Relaxed structures from a DFT study of these cases:
- RuO4 adsorbed on a full inhibitor layer of 1,2,4-triazole (bound by triazole → C2H3N3*; 3.8 per nm²) on bare Ru(0001)
- the reaction RuO4 → RuO3* + O* at a full inhibitor layer of 1,2,4-triazole (bound by triazole → C2H3N3*; 3.8 per nm²) on bare Ru(0001)
- RuO4 adsorbed on a full inhibitor layer of 1,2,4-triazole (bound by triazole → C2H3N3*; 3.8 per nm²), less one molecule per cell, on bare Ru(0001)
- the reaction RuO4 → RuO3* + O* at a full inhibitor layer of 1,2,4-triazole (bound by triazole → C2H3N3*; 3.8 per nm²), less one molecule per cell, on bare Ru(0001)

They can include metastable forms and reference structures, such as a clean host or a free molecule. Learned potentials proposed many of the starting structures, and made any amorphous part.

A slab (C12H18N18O4Ru101), relaxed in r2SCAN+rVV10 with the first 50 atoms held:
153
Lattice="13.485 0 0 -6.7425 11.6784 0 0 0 22.5" pbc="T T F"
Ru 0 1.557 6
Ru 2.697 1.557 6
Ru 5.394 1.557 6
Ru 8.091 1.557 6
Ru 10.788 1.557 6
Ru -1.349 3.893 6
Ru 1.348 3.893 6
Ru 4.045 3.893 6
Ru 6.742 3.893 6
Ru 9.439 3.893 6
Ru -2.697 6.229 6
Ru 0 6.229 6
Ru 2.697 6.229 6
Ru 5.394 6.229 6
Ru 8.091 6.229 6
Ru -4.046 8.564 6
Ru -1.349 8.564 6
Ru 1.348 8.564 6
Ru 4.045 8.564 6
Ru 6.742 8.564 6
Ru -5.394 10.9 6
Ru -2.697 10.9 6
Ru 0 10.9 6
Ru 2.697 10.9 6
Ru 5.394 10.9 6
Ru 1.348 0.779 8.126
Ru 4.045 0.779 8.126
Ru 6.742 0.779 8.126
Ru 9.439 0.779 8.126
Ru 12.136 0.779 8.126
Ru 0 3.114 8.126
Ru 2.697 3.114 8.126
Ru 5.394 3.114 8.126
Ru 8.091 3.114 8.126
Ru 10.788 3.114 8.126
Ru -1.349 5.45 8.126
Ru 1.348 5.45 8.126
Ru 4.045 5.45 8.126
Ru 6.742 5.45 8.126
Ru 9.439 5.45 8.126
Ru -2.697 7.786 8.126
Ru 0 7.786 8.126
Ru 2.697 7.786 8.126
Ru 5.394 7.786 8.126
Ru 8.091 7.786 8.126
Ru -4.046 10.121 8.126
Ru -1.349 10.121 8.126
Ru 1.348 10.121 8.126
Ru 4.045 10.121 8.126
Ru 6.742 10.121 8.126
Ru 0.001 1.556 10.23
Ru 2.697 1.552 10.246
Ru 10.775 1.568 10.231
Ru -1.367 3.868 10.25
Ru 1.341 3.903 10.229
Ru 4.032 3.904 10.226
Ru 6.743 3.897 10.242
Ru 9.449 3.881 10.246
Ru 0.007 6.235 10.229
Ru 5.399 6.244 10.226
Ru 2.701 6.26 10.244
Ru 4.059 8.542 10.246
Ru -4.048 8.557 10.249
Ru -1.366 8.578 10.247
Ru -0.011 10.906 10.229
Ru 5.392 10.9 10.235
Ru 5.401 1.543 10.275
Ru 8.07 1.561 10.276
Ru -2.687 6.23 10.258
Ru 8.095 6.243 10.251
Ru 1.368 8.569 10.264
Ru 6.732 8.563 10.276
Ru -5.38 10.884 10.255
Ru -2.691 10.904 10.255
Ru 2.679 10.901 10.255
Ru 2.666 3.109 12.249
Ru 1.337 0.721 12.277
Ru 9.466 0.731 12.323
Ru 12.122 0.835 12.272
Ru 0 3.132 12.294
Ru 8.057 3.111 12.316
Ru 5.358 3.169 12.258
Ru -1.314 5.422 12.272
Ru 1.323 5.411 12.292
Ru 9.444 5.436 12.269
Ru 4.04 5.46 12.303
Ru 6.757 5.467 12.253
Ru 8.093 7.728 12.34
Ru -2.652 7.805 12.324
Ru -0.016 7.781 12.26
Ru -4.055 10.08 12.337
Ru 4.025 10.113 12.269
Ru -1.325 10.165 12.301
Ru 1.3 10.15 12.293
Ru 6.756 10.182 12.302
Ru 3.975 0.817 12.367
Ru 10.739 3.139 12.38
Ru 2.623 7.77 12.393
Ru 5.36 7.839 12.403
Ru 6.743 0.871 12.506
N 0.502 4.507 13.925
O -0.096 10.9 13.903
N 7.386 2.137 14.032
N -6.147 11.322 14.192
N 12.284 1.048 14.307
N 2.255 2.954 14.266
N 5.573 3.572 14.304
N 9.368 5.317 14.323
N 7.887 7.075 14.313
N 2.275 7.511 14.319
N -0.053 7.69 14.304
N -2.325 7.986 14.344
N -4.243 9.968 14.316
N 3.969 10.095 14.322
N 9.466 0.337 14.353
N 3.632 1.107 14.413
N 10.679 3.376 14.354
N 4.198 5.39 14.35
N 5.342 8.204 14.353
C 1.085 3.569 14.639
H 11.691 1.722 14.805
C 6.689 2.973 14.761
H 7.137 7.548 14.829
C 13.209 0.394 14.915
H 8.893 0.983 14.901
H 3.748 6.158 14.859
C 1.162 7.516 14.942
H -3.093 8.426 14.865
C -5.177 10.589 14.895
C 2.838 1.966 14.98
C 10.057 4.301 14.97
C 4.962 4.571 14.987
C 8.544 6.144 14.963
C -1.192 7.868 14.98
C 4.676 9.105 14.966
C 3.288 11.03 14.991
H 3.988 0.384 15.053
H 0.638 3.257 15.591
H 7.044 3.226 15.767
Ru -0.201 10.964 15.79
H -0.151 0.445 16.001
H 2.614 1.887 16.048
H 8.395 6.017 16.039
H 1.12 7.375 16.026
H -5.278 10.592 15.99
H 10.027 4.335 16.069
H 5.155 4.671 16.058
H -1.15 7.969 16.065
H 4.65 9.14 16.065
O -1.902 10.76 16.092
H 3.202 10.951 16.077
O 7.047 0.845 16.341
O 0.806 9.732 16.444

A slab (C12H18N18O4Ru101), relaxed in r2SCAN+rVV10 with the first 50 atoms held:
153
Lattice="13.485 0 0 -6.7425 11.6784 0 0 0 22.5" pbc="T T F"
Ru 0 1.557 6
Ru 2.697 1.557 6
Ru 5.394 1.557 6
Ru 8.091 1.557 6
Ru 10.788 1.557 6
Ru -1.349 3.893 6
Ru 1.348 3.893 6
Ru 4.045 3.893 6
Ru 6.742 3.893 6
Ru 9.439 3.893 6
Ru -2.697 6.229 6
Ru 0 6.229 6
Ru 2.697 6.229 6
Ru 5.394 6.229 6
Ru 8.091 6.229 6
Ru -4.046 8.564 6
Ru -1.349 8.564 6
Ru 1.348 8.564 6
Ru 4.045 8.564 6
Ru 6.742 8.564 6
Ru -5.394 10.9 6
Ru -2.697 10.9 6
Ru 0 10.9 6
Ru 2.697 10.9 6
Ru 5.394 10.9 6
Ru 1.348 0.779 8.126
Ru 4.045 0.779 8.126
Ru 6.742 0.779 8.126
Ru 9.439 0.779 8.126
Ru 12.136 0.779 8.126
Ru 0 3.114 8.126
Ru 2.697 3.114 8.126
Ru 5.394 3.114 8.126
Ru 8.091 3.114 8.126
Ru 10.788 3.114 8.126
Ru -1.349 5.45 8.126
Ru 1.348 5.45 8.126
Ru 4.045 5.45 8.126
Ru 6.742 5.45 8.126
Ru 9.439 5.45 8.126
Ru -2.697 7.786 8.126
Ru 0 7.786 8.126
Ru 2.697 7.786 8.126
Ru 5.394 7.786 8.126
Ru 8.091 7.786 8.126
Ru -4.046 10.121 8.126
Ru -1.349 10.121 8.126
Ru 1.348 10.121 8.126
Ru 4.045 10.121 8.126
Ru 6.742 10.121 8.126
Ru -0.001 1.552 10.226
Ru 2.696 1.554 10.247
Ru 10.774 1.566 10.234
Ru -1.366 3.872 10.246
Ru 1.349 3.902 10.225
Ru 4.048 3.899 10.24
Ru 6.741 3.9 10.246
Ru 0.006 6.222 10.222
Ru 5.401 6.241 10.231
Ru 8.093 6.246 10.25
Ru 2.707 6.259 10.239
Ru -4.045 8.555 10.246
Ru -1.371 8.569 10.241
Ru 4.054 8.551 10.235
Ru -5.383 10.885 10.249
Ru -0.01 10.901 10.249
Ru 5.385 10.899 10.238
Ru 5.404 1.544 10.296
Ru 8.062 1.548 10.284
Ru 9.444 3.879 10.256
Ru -2.681 6.226 10.257
Ru 1.375 8.565 10.253
Ru 6.735 8.565 10.271
Ru -2.69 10.906 10.253
Ru 2.675 10.909 10.252
Ru 1.337 0.721 12.269
Ru 9.452 0.776 12.347
Ru 12.123 0.83 12.271
Ru 0.006 3.129 12.289
Ru 2.668 3.115 12.251
Ru 8.079 3.136 12.273
Ru 5.391 3.164 12.296
Ru -1.296 5.415 12.285
Ru 1.332 5.418 12.278
Ru 9.451 5.431 12.27
Ru 4.057 5.463 12.307
Ru 6.788 5.506 12.293
Ru 8.087 7.735 12.339
Ru -2.646 7.797 12.329
Ru -0.012 7.762 12.252
Ru -4.054 10.073 12.328
Ru -1.388 10.101 12.312
Ru 1.349 10.1 12.308
Ru 3.994 10.125 12.273
Ru 6.754 10.184 12.3
Ru 3.949 0.83 12.373
Ru 10.741 3.13 12.371
Ru 2.624 7.777 12.391
Ru 5.341 7.863 12.373
Ru 6.703 0.877 12.541
O -0.014 10.81 13.587
N 0.443 4.542 13.882
N 7.503 6.644 14.144
N -6.17 11.26 14.191
N 12.318 1.053 14.302
N 2.176 2.961 14.253
N 9.277 5.202 14.318
N 4.241 5.365 14.339
N 2.295 7.494 14.321
N -0.029 7.719 14.301
N -2.29 8.082 14.339
N 5.31 8.228 14.336
N -4.271 9.902 14.318
N 3.957 10.138 14.325
N 9.535 0.444 14.398
N 3.536 1.103 14.404
N 10.669 3.325 14.366
N 5.483 3.432 14.356
N 6.608 1.409 14.537
C 0.971 3.548 14.576
H 6.74 7.135 14.645
H 11.744 1.748 14.796
H -3.055 8.578 14.824
C 13.22 0.371 14.911
C 8.301 5.877 14.886
H 3.796 6.131 14.854
C 1.184 7.568 14.941
C -5.214 10.514 14.893
H 3.972 0.423 15.049
H 9.201 1.168 15.027
C 2.741 1.963 14.97
C 10.009 4.217 14.985
C 4.888 4.463 15
C -1.15 8 14.968
C 4.671 9.138 14.959
C 3.382 11.125 15.009
C 6.097 2.473 15.082
H 0.464 3.192 15.48
O 0.985 10.066 15.87
Ru 0.094 11.529 15.859
H -0.126 0.432 15.995
H 2.516 1.886 16.038
H 8.116 5.773 15.959
H 1.144 7.501 16.034
H -1.089 8.217 16.036
H -5.335 10.495 15.986
H 9.963 4.255 16.082
H 4.961 4.501 16.09
H 4.669 9.179 16.058
H 3.415 11.098 16.099
O -1.612 11.222 16.103
H 6.126 2.589 16.169
O 7.451 0.953 17.037

A slab (C12H18N18O4Ru101), relaxed in r2SCAN+rVV10 with the first 50 atoms held:
153
Lattice="13.485 0 0 -6.7425 11.6784 0 0 0 22.5" pbc="T T F"
Ru 0 1.557 6
Ru 2.697 1.557 6
Ru 5.394 1.557 6
Ru 8.091 1.557 6
Ru 10.788 1.557 6
Ru -1.349 3.893 6
Ru 1.348 3.893 6
Ru 4.045 3.893 6
Ru 6.742 3.893 6
Ru 9.439 3.893 6
Ru -2.697 6.229 6
Ru 0 6.229 6
Ru 2.697 6.229 6
Ru 5.394 6.229 6
Ru 8.091 6.229 6
Ru -4.046 8.564 6
Ru -1.349 8.564 6
Ru 1.348 8.564 6
Ru 4.045 8.564 6
Ru 6.742 8.564 6
Ru -5.394 10.9 6
Ru -2.697 10.9 6
Ru 0 10.9 6
Ru 2.697 10.9 6
Ru 5.394 10.9 6
Ru 1.348 0.779 8.126
Ru 4.045 0.779 8.126
Ru 6.742 0.779 8.126
Ru 9.439 0.779 8.126
Ru 12.136 0.779 8.126
Ru 0 3.114 8.126
Ru 2.697 3.114 8.126
Ru 5.394 3.114 8.126
Ru 8.091 3.114 8.126
Ru 10.788 3.114 8.126
Ru -1.349 5.45 8.126
Ru 1.348 5.45 8.126
Ru 4.045 5.45 8.126
Ru 6.742 5.45 8.126
Ru 9.439 5.45 8.126
Ru -2.697 7.786 8.126
Ru 0 7.786 8.126
Ru 2.697 7.786 8.126
Ru 5.394 7.786 8.126
Ru 8.091 7.786 8.126
Ru -4.046 10.121 8.126
Ru -1.349 10.121 8.126
Ru 1.348 10.121 8.126
Ru 4.045 10.121 8.126
Ru 6.742 10.121 8.126
Ru 0 1.552 10.228
Ru 2.697 1.551 10.249
Ru 10.774 1.566 10.232
Ru -1.365 3.871 10.245
Ru 1.342 3.902 10.227
Ru 4.033 3.903 10.23
Ru 6.744 3.904 10.244
Ru 9.445 3.877 10.24
Ru 0.005 6.233 10.229
Ru 5.398 6.238 10.233
Ru 8.09 6.242 10.248
Ru 2.702 6.26 10.242
Ru 4.053 8.549 10.238
Ru -4.046 8.557 10.247
Ru -1.369 8.579 10.246
Ru -0.013 10.905 10.229
Ru 5.389 10.899 10.234
Ru 5.401 1.546 10.277
Ru 8.068 1.56 10.279
Ru -2.683 6.23 10.252
Ru 1.366 8.569 10.263
Ru 6.734 8.561 10.271
Ru -5.382 10.885 10.251
Ru -2.692 10.905 10.254
Ru 2.675 10.904 10.256
Ru 2.666 3.108 12.25
Ru 1.339 0.721 12.273
Ru 9.463 0.734 12.328
Ru 12.12 0.824 12.272
Ru 0 3.126 12.294
Ru 8.058 3.104 12.323
Ru 5.358 3.175 12.265
Ru -1.309 5.416 12.275
Ru 1.324 5.411 12.285
Ru 9.446 5.421 12.264
Ru 4.036 5.456 12.309
Ru 6.786 5.507 12.292
Ru 8.09 7.731 12.338
Ru -2.657 7.794 12.325
Ru -0.022 7.781 12.26
Ru -4.062 10.066 12.332
Ru 1.295 10.148 12.294
Ru 4.018 10.115 12.268
Ru -1.332 10.162 12.3
Ru 6.753 10.182 12.296
Ru 3.97 0.814 12.367
Ru 10.745 3.132 12.37
Ru 2.62 7.769 12.393
Ru 5.34 7.845 12.374
Ru 6.739 0.867 12.503
N 0.48 4.516 13.907
O -0.11 10.894 13.901
N 7.372 2.142 14.033
N 7.521 6.631 14.144
N -6.187 11.243 14.195
N 12.281 1.014 14.307
N 2.217 2.936 14.258
N 5.521 3.522 14.322
N 9.328 5.232 14.316
N 2.267 7.504 14.317
N -0.059 7.682 14.304
N -2.334 7.957 14.348
N 5.312 8.181 14.34
N -4.297 9.87 14.308
N 3.959 10.084 14.32
N 9.456 0.328 14.359
N 3.584 1.08 14.412
N 10.729 3.364 14.357
N 4.173 5.36 14.358
C 1.022 3.533 14.599
H 6.762 7.126 14.648
H 11.706 1.706 14.804
C 6.642 2.937 14.779
C 13.189 0.339 14.916
H 8.883 0.969 14.911
C 8.359 5.908 14.889
H 3.718 6.125 14.867
C 1.155 7.51 14.941
H -3.105 8.397 14.866
C -5.231 10.492 14.89
C 2.778 1.935 14.971
C 10.087 4.266 14.978
C 4.906 4.518 15.003
C -1.2 7.846 14.982
C 4.659 9.085 14.96
C 3.278 11.016 14.992
H 3.934 0.354 15.052
H 0.528 3.181 15.513
H 6.981 3.177 15.793
Ru -0.228 10.948 15.786
H -0.165 0.392 16.001
H 2.531 1.844 16.033
H 8.209 5.842 15.971
H 1.114 7.369 16.026
H -5.34 10.475 15.985
H 10.068 4.319 16.076
H 5.073 4.602 16.08
H -1.158 7.943 16.068
H 4.637 9.117 16.058
O -1.929 10.722 16.07
H 3.19 10.932 16.077
O 6.985 0.839 16.34
O 0.791 9.73 16.446

A slab (C12H18N18O4Ru101, net moment 1.8 μB), relaxed in r2SCAN+rVV10 with the first 50 atoms held:
153
Lattice="13.485 0 0 -6.7425 11.6784 0 0 0 22.5" pbc="T T F"
Ru 0 1.557 6
Ru 2.697 1.557 6
Ru 5.394 1.557 6
Ru 8.091 1.557 6
Ru 10.788 1.557 6
Ru -1.349 3.893 6
Ru 1.348 3.893 6
Ru 4.045 3.893 6
Ru 6.742 3.893 6
Ru 9.439 3.893 6
Ru -2.697 6.229 6
Ru 0 6.229 6
Ru 2.697 6.229 6
Ru 5.394 6.229 6
Ru 8.091 6.229 6
Ru -4.046 8.564 6
Ru -1.349 8.564 6
Ru 1.348 8.564 6
Ru 4.045 8.564 6
Ru 6.742 8.564 6
Ru -5.394 10.9 6
Ru -2.697 10.9 6
Ru 0 10.9 6
Ru 2.697 10.9 6
Ru 5.394 10.9 6
Ru 1.348 0.779 8.126
Ru 4.045 0.779 8.126
Ru 6.742 0.779 8.126
Ru 9.439 0.779 8.126
Ru 12.136 0.779 8.126
Ru 0 3.114 8.126
Ru 2.697 3.114 8.126
Ru 5.394 3.114 8.126
Ru 8.091 3.114 8.126
Ru 10.788 3.114 8.126
Ru -1.349 5.45 8.126
Ru 1.348 5.45 8.126
Ru 4.045 5.45 8.126
Ru 6.742 5.45 8.126
Ru 9.439 5.45 8.126
Ru -2.697 7.786 8.126
Ru 0 7.786 8.126
Ru 2.697 7.786 8.126
Ru 5.394 7.786 8.126
Ru 8.091 7.786 8.126
Ru -4.046 10.121 8.126
Ru -1.349 10.121 8.126
Ru 1.348 10.121 8.126
Ru 4.045 10.121 8.126
Ru 6.742 10.121 8.126
Ru 0 1.553 10.228
Ru 2.697 1.551 10.247
Ru 10.776 1.567 10.23
Ru -1.365 3.871 10.246
Ru 1.343 3.902 10.228
Ru 4.033 3.903 10.23
Ru 6.744 3.904 10.244
Ru 9.444 3.877 10.245
Ru 0.006 6.232 10.229
Ru 5.398 6.239 10.232
Ru 8.09 6.243 10.249
Ru 2.7 6.261 10.243
Ru 4.054 8.549 10.237
Ru -4.047 8.557 10.247
Ru -1.37 8.578 10.246
Ru -0.012 10.903 10.223
Ru 5.389 10.899 10.235
Ru 5.401 1.546 10.276
Ru 8.067 1.561 10.279
Ru -2.683 6.231 10.252
Ru 1.369 8.57 10.263
Ru 6.733 8.561 10.272
Ru -5.382 10.886 10.252
Ru -2.691 10.904 10.256
Ru 2.676 10.903 10.255
Ru 2.666 3.106 12.249
Ru 1.339 0.72 12.274
Ru 9.468 0.737 12.327
Ru 12.121 0.827 12.271
Ru 0 3.129 12.293
Ru 8.059 3.102 12.323
Ru 5.358 3.174 12.263
Ru -1.31 5.418 12.274
Ru 1.326 5.409 12.287
Ru 9.447 5.425 12.265
Ru 4.037 5.456 12.307
Ru 6.785 5.508 12.292
Ru 8.089 7.732 12.338
Ru -2.656 7.797 12.327
Ru -0.022 7.78 12.259
Ru -4.061 10.067 12.332
Ru 4.015 10.115 12.269
Ru -1.326 10.164 12.3
Ru 1.29 10.151 12.295
Ru 6.753 10.182 12.296
Ru 3.971 0.816 12.365
Ru 10.744 3.133 12.37
Ru 2.619 7.771 12.395
Ru 5.339 7.845 12.374
Ru 6.738 0.871 12.503
N 0.489 4.506 13.913
O -0.05 10.89 13.855
N 7.366 2.113 14.051
N 7.518 6.631 14.144
N -6.174 11.264 14.191
N 12.29 1.028 14.306
N 2.229 2.934 14.259
N 5.524 3.519 14.316
N 9.329 5.236 14.316
N 2.262 7.479 14.311
N -0.062 7.672 14.301
N -2.334 7.967 14.347
N 5.31 8.183 14.339
N -4.298 9.871 14.307
N 3.962 10.089 14.32
N 9.48 0.346 14.357
N 3.601 1.084 14.407
N 10.731 3.371 14.355
N 4.177 5.36 14.355
C 1.047 3.541 14.616
H 6.759 7.125 14.648
H 11.713 1.718 14.803
C 6.65 2.939 14.772
C 13.2 0.356 14.914
H 8.912 0.992 14.91
C 8.359 5.912 14.89
H 3.721 6.124 14.864
C 1.15 7.49 14.937
H -3.099 8.425 14.858
C -5.226 10.501 14.888
H 3.988 0.367 15.042
C 2.805 1.94 14.973
C 10.09 4.273 14.978
C 4.913 4.518 14.997
C -1.199 7.861 14.98
C 4.659 9.089 14.96
C 3.291 11.031 14.992
H 0.572 3.207 15.547
H 6.998 3.198 15.779
Ru -0.119 11.017 15.821
H -0.155 0.408 15.999
H 2.578 1.86 16.041
H 8.212 5.849 15.972
H 1.111 7.345 16.02
H -5.341 10.481 15.981
O -1.845 10.793 15.977
H 10.074 4.326 16.075
H 5.083 4.603 16.073
H -1.149 7.985 16.062
H 4.635 9.119 16.058
H 3.202 10.95 16.077
O 0.802 9.675 16.409
O 7.209 0.831 16.457

A slab (C12H18N18O4Ru101, net moment 1.7 μB), relaxed in r2SCAN+rVV10 with the first 50 atoms held:
153
Lattice="13.485 0 0 -6.7425 11.6784 0 0 0 22.5" pbc="T T F"
Ru 0 1.557 6
Ru 2.697 1.557 6
Ru 5.394 1.557 6
Ru 8.091 1.557 6
Ru 10.788 1.557 6
Ru -1.349 3.893 6
Ru 1.348 3.893 6
Ru 4.045 3.893 6
Ru 6.742 3.893 6
Ru 9.439 3.893 6
Ru -2.697 6.229 6
Ru 0 6.229 6
Ru 2.697 6.229 6
Ru 5.394 6.229 6
Ru 8.091 6.229 6
Ru -4.046 8.564 6
Ru -1.349 8.564 6
Ru 1.348 8.564 6
Ru 4.045 8.564 6
Ru 6.742 8.564 6
Ru -5.394 10.9 6
Ru -2.697 10.9 6
Ru 0 10.9 6
Ru 2.697 10.9 6
Ru 5.394 10.9 6
Ru 1.348 0.779 8.126
Ru 4.045 0.779 8.126
Ru 6.742 0.779 8.126
Ru 9.439 0.779 8.126
Ru 12.136 0.779 8.126
Ru 0 3.114 8.126
Ru 2.697 3.114 8.126
Ru 5.394 3.114 8.126
Ru 8.091 3.114 8.126
Ru 10.788 3.114 8.126
Ru -1.349 5.45 8.126
Ru 1.348 5.45 8.126
Ru 4.045 5.45 8.126
Ru 6.742 5.45 8.126
Ru 9.439 5.45 8.126
Ru -2.697 7.786 8.126
Ru 0 7.786 8.126
Ru 2.697 7.786 8.126
Ru 5.394 7.786 8.126
Ru 8.091 7.786 8.126
Ru -4.046 10.121 8.126
Ru -1.349 10.121 8.126
Ru 1.348 10.121 8.126
Ru 4.045 10.121 8.126
Ru 6.742 10.121 8.126
Ru 0 1.551 10.226
Ru 2.696 1.554 10.247
Ru 10.775 1.566 10.233
Ru -1.366 3.872 10.245
Ru 1.349 3.901 10.224
Ru 4.049 3.898 10.241
Ru 6.741 3.899 10.247
Ru 0.007 6.222 10.222
Ru 5.4 6.241 10.23
Ru 8.093 6.246 10.249
Ru 2.708 6.257 10.236
Ru 4.054 8.55 10.234
Ru -4.045 8.554 10.245
Ru -1.372 8.569 10.243
Ru -5.383 10.885 10.249
Ru 5.385 10.899 10.237
Ru 5.406 1.542 10.304
Ru 8.061 1.548 10.289
Ru 9.443 3.878 10.256
Ru -2.681 6.225 10.256
Ru 1.376 8.565 10.254
Ru 6.735 8.565 10.271
Ru -2.689 10.908 10.251
Ru -0.011 10.902 10.259
Ru 2.675 10.911 10.25
Ru 1.336 0.719 12.27
Ru 9.456 0.782 12.344
Ru 12.125 0.83 12.27
Ru 0.006 3.129 12.288
Ru 2.667 3.117 12.25
Ru 8.077 3.136 12.276
Ru 5.393 3.165 12.3
Ru -1.295 5.414 12.286
Ru 1.331 5.419 12.275
Ru 9.45 5.43 12.27
Ru 4.058 5.466 12.306
Ru 6.788 5.507 12.293
Ru 8.087 7.734 12.34
Ru -2.647 7.791 12.332
Ru -0.01 7.758 12.253
Ru -4.049 10.074 12.328
Ru -1.419 10.083 12.32
Ru 1.38 10.082 12.318
Ru 3.994 10.126 12.27
Ru 6.754 10.184 12.299
Ru 3.944 0.835 12.375
Ru 10.742 3.131 12.369
Ru 2.626 7.775 12.391
Ru 5.344 7.863 12.373
Ru 6.705 0.889 12.55
O -0.023 10.781 13.501
N 0.435 4.554 13.878
N 7.507 6.646 14.146
N -6.166 11.266 14.189
N 12.32 1.057 14.3
N 2.166 2.974 14.251
N 9.282 5.204 14.317
N 4.241 5.374 14.341
N 2.304 7.531 14.328
N -0.02 7.746 14.305
N -2.285 8.094 14.34
N 5.319 8.234 14.333
N -4.272 9.902 14.317
N 3.968 10.143 14.321
N 9.544 0.446 14.388
N 3.524 1.115 14.404
N 10.676 3.33 14.363
N 5.481 3.437 14.36
N 6.601 1.406 14.588
C 0.961 3.561 14.574
H 6.746 7.139 14.647
H 11.743 1.749 14.795
H -3.052 8.589 14.824
C 13.221 0.374 14.91
C 8.309 5.882 14.887
H 3.802 6.141 14.857
C 1.194 7.617 14.948
C -5.213 10.517 14.891
H 9.166 1.15 15.013
C 2.732 1.977 14.969
C 10.017 4.222 14.983
C 4.885 4.47 14.999
C -1.142 8.029 14.969
C 4.678 9.144 14.956
C 3.381 11.127 15.003
H 3.96 0.443 15.059
C 6.079 2.479 15.103
H 0.454 3.206 15.478
O 1.011 10.194 15.946
H -0.129 0.431 15.994
H 2.513 1.904 16.038
H 8.129 5.783 15.962
H 1.156 7.585 16.043
H -1.083 8.26 16.034
H -5.334 10.497 15.984
Ru 0.02 11.594 16.002
H 9.974 4.26 16.08
H 4.958 4.509 16.089
H 4.674 9.184 16.054
H 3.401 11.095 16.093
H 6.085 2.611 16.189
O -1.694 11.273 16.153
O 7.328 1.047 17.192

A slab (C12H18N18O4Ru101), relaxed in r2SCAN+rVV10 with the first 50 atoms held:
153
Lattice="13.485 0 0 -6.7425 11.6784 0 0 0 22.5" pbc="T T F"
Ru 0 1.557 6
Ru 2.697 1.557 6
Ru 5.394 1.557 6
Ru 8.091 1.557 6
Ru 10.788 1.557 6
Ru -1.349 3.893 6
Ru 1.348 3.893 6
Ru 4.045 3.893 6
Ru 6.742 3.893 6
Ru 9.439 3.893 6
Ru -2.697 6.229 6
Ru 0 6.229 6
Ru 2.697 6.229 6
Ru 5.394 6.229 6
Ru 8.091 6.229 6
Ru -4.046 8.564 6
Ru -1.349 8.564 6
Ru 1.348 8.564 6
Ru 4.045 8.564 6
Ru 6.742 8.564 6
Ru -5.394 10.9 6
Ru -2.697 10.9 6
Ru 0 10.9 6
Ru 2.697 10.9 6
Ru 5.394 10.9 6
Ru 1.348 0.779 8.126
Ru 4.045 0.779 8.126
Ru 6.742 0.779 8.126
Ru 9.439 0.779 8.126
Ru 12.136 0.779 8.126
Ru 0 3.114 8.126
Ru 2.697 3.114 8.126
Ru 5.394 3.114 8.126
Ru 8.091 3.114 8.126
Ru 10.788 3.114 8.126
Ru -1.349 5.45 8.126
Ru 1.348 5.45 8.126
Ru 4.045 5.45 8.126
Ru 6.742 5.45 8.126
Ru 9.439 5.45 8.126
Ru -2.697 7.786 8.126
Ru 0 7.786 8.126
Ru 2.697 7.786 8.126
Ru 5.394 7.786 8.126
Ru 8.091 7.786 8.126
Ru -4.046 10.121 8.126
Ru -1.349 10.121 8.126
Ru 1.348 10.121 8.126
Ru 4.045 10.121 8.126
Ru 6.742 10.121 8.126
Ru -0.011 1.538 10.219
Ru 2.706 1.573 10.235
Ru 10.785 1.567 10.232
Ru -1.373 3.877 10.226
Ru 1.341 3.899 10.209
Ru 4.033 3.904 10.231
Ru 6.743 3.893 10.238
Ru 9.443 3.873 10.246
Ru -0.009 6.248 10.222
Ru 5.398 6.237 10.231
Ru 8.084 6.235 10.23
Ru 2.704 6.261 10.232
Ru 4.046 8.542 10.234
Ru -5.39 10.884 10.228
Ru 2.693 10.918 10.207
Ru 5.379 10.894 10.224
Ru 5.418 1.534 10.287
Ru 8.071 1.563 10.257
Ru -2.706 6.235 10.256
Ru -4.064 8.548 10.26
Ru 6.741 8.537 10.282
Ru -1.361 8.6 10.295
Ru 1.348 8.571 10.279
Ru -2.681 10.902 10.297
Ru -0.011 10.906 10.254
Ru 1.362 0.78 12.22
Ru 1.299 5.429 12.238
Ru 3.986 10.095 12.246
Ru 9.462 0.73 12.295
Ru 12.141 0.778 12.288
Ru 3.952 0.854 12.332
Ru -0.013 3.085 12.261
Ru 2.639 3.138 12.258
Ru 8.04 3.091 12.321
Ru 5.352 3.179 12.271
Ru -1.308 5.399 12.277
Ru 9.422 5.403 12.282
Ru 4.02 5.454 12.31
Ru 6.774 5.512 12.274
Ru -2.683 7.719 12.344
Ru -4.114 10.033 12.309
Ru 1.427 10.198 12.314
Ru 6.722 10.18 12.26
Ru 10.747 3.12 12.375
Ru -0.043 7.673 12.364
Ru 2.622 7.727 12.415
Ru 5.306 7.823 12.384
Ru 6.73 0.9 12.618
Ru 8.066 7.807 12.564
Ru -1.594 10.255 12.556
O 0.034 9.436 13.349
N 0.269 4.606 13.773
N 7.407 2.193 14.112
N 3.005 0.922 14.243
N 1.953 2.98 14.235
N 7.363 6.413 14.156
N -4.811 8.973 14.162
N 9.531 0.353 14.321
N 12.412 0.79 14.328
N 5.508 3.534 14.315
N 9.253 5.125 14.325
N 2.219 7.514 14.35
N 3.914 10.033 14.3
N 6.97 10.586 14.295
N 10.74 3.315 14.362
C 0.68 3.531 14.434
N 4.094 5.319 14.356
N -0.106 7.268 14.402
N -2.38 7.515 14.387
N 5.201 8.082 14.352
O -2.117 10.272 14.497
H 6.603 6.897 14.665
H 3.264 0.129 14.829
H 11.94 1.534 14.848
C 2.272 1.831 14.846
C -5.485 9.868 14.817
Ru -0.677 11.364 14.781
H 8.964 1.008 14.861
C 6.552 2.879 14.853
C 8.237 5.724 14.901
H 3.621 6.06 14.877
H -3.204 7.809 14.913
C 10.063 4.192 14.983
C 4.834 4.48 15
C -1.259 7.438 15.045
C 1.127 7.394 14.999
C 4.555 9.002 14.954
C 3.277 11.007 14.959
C 6.395 11.603 14.967
H 0.072 3.125 15.247
O 5.376 1.025 15.653
O 0.656 10.783 15.682
H 1.884 1.635 15.849
H 6.772 3.045 15.913
H -5.191 10.112 15.851
H 13.307 0.004 16.045
H 8.076 5.625 15.978
H 3.172 10.932 16.042
H 10.046 4.25 16.081
H 4.962 4.536 16.084
H 1.129 7.399 16.098
H -1.245 7.539 16.133
H 4.502 9.034 16.051
